Relaxed structures from a DFT study of the aqueous cleavage of the Si-O bond of SiF3-OH by acid hydrolysis with H3O⁺; 3 further explicit waters

They can include metastable forms and fragments. Learned potentials proposed many of the starting structures.

The reactants' complex (3 F, 10 H, 5 O and 1 Si atoms, charge +1, singlet), relaxed in B3LYP-D4 in a continuum of water:
19
pbc="F F F"
F 1.549 -1.243 1.354
Si 0.641 -0.265 2.223
F -0.844 -0.818 2.063
F 1.035 -0.5 3.739
O 0.808 1.264 1.864
O -0.49 0.154 -1.684
O 0.694 2.235 -0.572
O -2.587 -0.284 -0.283
O 1.159 -1.799 -1.534
H 0.773 1.654 0.938
H -0.036 0.964 -1.296
H 0.78 -2.643 -1.828
H 0.155 -0.643 -1.612
H 0.182 3.059 -0.642
H 1.568 2.438 -0.947
H -2.32 -0.604 0.595
H -3.149 -0.986 -0.651
H 1.412 -1.941 -0.606
H -1.329 -0.043 -1.122

The products' complex (3 F, 10 H, 5 O and 1 Si atoms, charge +1, singlet), relaxed in B3LYP-D4 in a continuum of water:
19
pbc="F F F"
F -3.64 0.802 1.135
Si -2.182 0.455 0.622
F -2.253 -0.999 -0.025
F -1.281 0.288 1.925
O 0.452 1.355 -1.878
O 1.641 -0.439 -0.347
O -1.688 1.581 -0.369
O 0.256 -2.59 -0.257
O 1.672 0.649 1.968
H 0.963 2.177 -1.969
H 1.21 0.226 -0.967
H 0.776 0.606 2.341
H 1.655 -0.026 0.597
H 1.07 -1.293 -0.329
H -0.877 1.518 -0.959
H 0.423 -3.175 -1.014
H -0.694 -2.387 -0.295
H 0.258 1.064 -2.785
H 2.239 0.188 2.607
